Relaxed surfaces of CScAsCr (P63mc)

Miller indices refer to the conventional cell with roughly a = 3.3 Å, c = 11.3 Å. A slab's termination, or an adsorbate's site, needn't be the most stable one. Unless it was free, the lattice is the bulk crystal's, which may come from another functional.

A (0001) slab (8 As, 8 C, 8 Cr and 8 Sc atoms), relaxed in r2SCAN with the first 12 atoms held:
32
Lattice="5.6033 0 0 0 6.4821 0 0 0 24.9742" pbc="T T F"
As 3.734 0.011 11.431
As 0.932 1.61 11.431
As 3.734 3.252 11.431
As 0.932 4.851 11.431
Sc 4.672 1.622 13.543
Sc 1.871 3.239 13.543
Sc 4.672 4.863 13.543
Sc 1.871 6.481 13.543
C 5.599 0.024 14.789
C 2.797 1.597 14.789
C 5.599 3.265 14.789
C 2.797 4.838 14.789
Sc 0.938 1.628 7.513
Sc 3.74 3.234 7.513
Sc 0.938 4.869 7.513
Sc 3.74 6.475 7.513
C 0.008 0.025 8.686
C 2.81 1.595 8.686
C 0.008 3.266 8.686
C 2.81 4.836 8.686
Cr 4.663 1.663 9.748
Cr 1.861 3.199 9.748
Cr 4.663 4.904 9.748
Cr 1.861 6.44 9.748
Cr 0.941 1.64 15.789
Cr 3.742 3.222 15.789
Cr 0.941 4.881 15.789
Cr 3.742 6.463 15.789
As 4.695 2.012 17.779
As 1.894 2.849 17.779
As 4.695 5.253 17.779
As 1.894 6.09 17.779
